Relaxed structures from a DFT study of a 5-layer stack of WSe2 in AbA CaC AbA CaC AbA stacking; sites lettered from the bottom, anions in capitals

They can include metastable forms, forms that only their symmetry keeps from distorting, and reference structures, such as a clean host or a free molecule. Many lattices were held, and may come from another functional.

A free-standing sheet (10 Se and 5 W atoms), relaxed in r2SCAN+rVV10:
15
Lattice="2.8606 -1.6516 0 2.8606 1.6516 0 0 0 44" pbc="T T F"
Se 0 0 7.113
W 1.907 0 8.781
Se 0 0 10.448
Se 3.814 0 13.727
W 0 0 15.394
Se 3.814 0 17.062
Se 0 0 20.333
W 1.907 0 22
Se 0 0 23.667
Se 3.814 0 26.938
W 0 0 28.606
Se 3.814 0 30.273
Se 0 0 33.552
W 1.907 0 35.219
Se 0 0 36.887

A free-standing sheet (10 Se and 5 W atoms), relaxed in rev-vdW-DF2:
15
Lattice="2.857 -1.6495 0 2.857 1.6495 0 0 0 44" pbc="T T F"
Se 0 0 7.19
W 1.905 0 8.876
Se 0 0 10.564
Se 3.809 0 13.75
W 0 0 15.438
Se 3.809 0 17.127
Se 0 0 20.312
W 1.905 0 22
Se 0 0 23.688
Se 3.809 0 26.873
W 0 0 28.562
Se 3.809 0 30.25
Se 0 0 33.436
W 1.905 0 35.124
Se 0 0 36.81

A free-standing sheet (10 Se and 5 W atoms), relaxed in optB86b-vdW:
15
Lattice="2.855 -1.6483 0 2.855 1.6483 0 0 0 44" pbc="T T F"
Se 0 0 7.162
W 1.903 0 8.849
Se 0 0 10.537
Se 3.807 0 13.736
W 0 0 15.425
Se 3.807 0 17.114
Se 0 0 20.312
W 1.903 0 22
Se 0 0 23.688
Se 3.807 0 26.886
W 0 0 28.575
Se 3.807 0 30.264
Se 0 0 33.463
W 1.903 0 35.151
Se 0 0 36.838

A free-standing sheet (10 Se and 5 W atoms), relaxed in LDA:
15
Lattice="2.8167 -1.6262 0 2.8167 1.6262 0 0 0 44" pbc="T T F"
Se 0 0 7.469
W 1.878 0 9.14
Se 0 0 10.812
Se 3.756 0 13.893
W 0 0 15.566
Se 3.756 0 17.239
Se 0 0 20.328
W 1.878 0 22
Se 0 0 23.672
Se 3.756 0 26.761
W 0 0 28.434
Se 3.756 0 30.107
Se 0 0 33.188
W 1.878 0 34.86
Se 0 0 36.531
